Relaxed crystal structures

YGe3 (Pmma), relaxed in r2SCAN:
{"group": "Pmma", "cell": {"a": 4.14, "b": 4.306, "c": 9.329}, "sites": [["Y", "2e", 0.25, 0, 0.1697], ["Ge", "2f", 0.25, 0.5, 0.9132], ["Ge", "2f", 0.25, 0.5, 0.4096], ["Ge", "2e", 0.25, 0, 0.592]]}

YGe5 (Cmcm), relaxed in r2SCAN:
{"group": "Cmcm", "cell": {"a": 3.954, "b": 32.243, "c": 3.836}, "sites": [["Y", "4c", 0, 0.0554, 0.25], ["Ge", "4c", 0, 0.4753, 0.25], ["Ge", "4c", 0, 0.6272, 0.25], ["Ge", "4c", 0, 0.8716, 0.25], ["Ge", "4c", 0, 0.7065, 0.25], ["Ge", "4c", 0, 0.7931, 0.25]]}
